Relaxed crystal structures

Pr2Co2Si2I (I4/mmm), relaxed in r2SCAN:
{"group": "I4/mmm", "cell": {"a": 3.953, "c": 19.868}, "sites": [["Pr", "4e", 0, 0, 0.3703], ["Co", "4d", 0, 0.5, 0.25], ["Si", "4e", 0, 0, 0.1937], ["I", "2a", 0, 0, 0]]}

Pr2Co2Si2I (P-4m2), relaxed in r2SCAN:
{"group": "P-4m2", "cell": {"a": 3.997, "c": 10.125}, "sites": [["Pr", "2g", 0, 0.5, 0.7678], ["Co", "1a", 0, 0, 0], ["Co", "1b", 0.5, 0.5, 0], ["Si", "2g", 0, 0.5, 0.1105], ["I", "1d", 0, 0, 0.5]]}

Pr2Co2B2Br (I4/mmm), relaxed in r2SCAN:
{"group": "I4/mmm", "cell": {"a": 3.572, "c": 18.822}, "sites": [["Pr", "4e", 0, 0, 0.3759], ["Co", "4d", 0, 0.5, 0.25], ["B", "4e", 0, 0, 0.2018], ["Br", "2a", 0, 0, 0]]}

Pr2Co2B2Cl (I4/mmm), relaxed in r2SCAN:
{"group": "I4/mmm", "cell": {"a": 3.542, "c": 18.393}, "sites": [["Pr", "4e", 0, 0, 0.3799], ["Co", "4d", 0, 0.5, 0.25], ["B", "4e", 0, 0, 0.2], ["Cl", "2a", 0, 0, 0]]}

Pr2Co2B2Cl (P-4m2), relaxed in r2SCAN:
{"group": "P-4m2", "cell": {"a": 3.58, "c": 9.573}, "sites": [["Pr", "2g", 0, 0.5, 0.7524], ["Co", "1a", 0, 0, 0], ["Co", "1b", 0.5, 0.5, 0], ["B", "2g", 0, 0.5, 0.0955], ["Cl", "1d", 0, 0, 0.5]]}

Pr2Co2Si2Cl (P-4m2), relaxed in r2SCAN:
{"group": "P-4m2", "cell": {"a": 3.88, "c": 9.619}, "sites": [["Pr", "2g", 0, 0.5, 0.7448], ["Co", "1a", 0, 0, 0], ["Co", "1b", 0.5, 0.5, 0], ["Si", "2g", 0, 0.5, 0.1215], ["Cl", "1d", 0, 0, 0.5]]}

Pr2ThCo4I (P-6m2), relaxed in PBEsol:
{"group": "P-6m2", "cell": {"a": 3.955, "c": 12.522}, "sites": [["Th", "1a", 0, 0, 0], ["Pr", "2g", 0, 0, 0.2988], ["Co", "2h", "1/3", "2/3", 0.1522], ["Co", "2i", "2/3", "1/3", 0.1519], ["I", "1d", "1/3", "2/3", 0.5]]}

PrYCo2I (P-6m2), relaxed in PBEsol:
{"group": "P-6m2", "cell": {"a": 3.897, "c": 17.156}, "sites": [["Y", "2g", 0, 0, 0.14], ["Pr", "2g", 0, 0, 0.3538], ["Co", "2h", "1/3", "2/3", 0.2419], ["Co", "2i", "2/3", "1/3", 0.2414], ["I", "1c", "1/3", "2/3", 0], ["I", "1f", "2/3", "1/3", 0.5]]}

Pr2ThCo4I (P-6m2), relaxed in r2SCAN:
{"group": "P-6m2", "cell": {"a": 4.019, "c": 13.086}, "sites": [["Th", "1a", 0, 0, 0], ["Pr", "2g", 0, 0, 0.3046], ["Co", "2h", "1/3", "2/3", 0.1557], ["Co", "2i", "2/3", "1/3", 0.1573], ["I", "1d", "1/3", "2/3", 0.5]]}

Pr2Co2Si2I (P21/m), relaxed in r2SCAN:
{"group": "P2_1/m", "cell": {"a": 7.71, "b": 3.908, "c": 10.41, "beta": 100.73}, "sites": [["Pr", "2e", 0.9366, 0.25, 0.2414], ["Pr", "2e", 0.4344, 0.25, 0.2403], ["Co", "2e", 0.1265, 0.25, -0.0013], ["Co", "2e", 0.6236, 0.25, 0.0022], ["Si", "2e", 0.1532, 0.75, 0.1094], ["Si", "2e", 0.6542, 0.75, 0.1187], ["I", "2e", 0.2442, 0.75, 0.4778]]}

Pr2Co2Si2I (C2/c), relaxed in r2SCAN:
{"group": "C2/c", "cell": {"a": 20.927, "b": 3.943, "c": 7.829, "beta": 100.78}, "sites": [["Pr", "8f", 0.1325, 0, 0.0662], ["Co", "8f", 0.2499, 0.4989, 0.1249], ["Si", "8f", 0.1932, 0.4983, 0.3466], ["I", "4e", 0, 0.8392, 0.25]]}
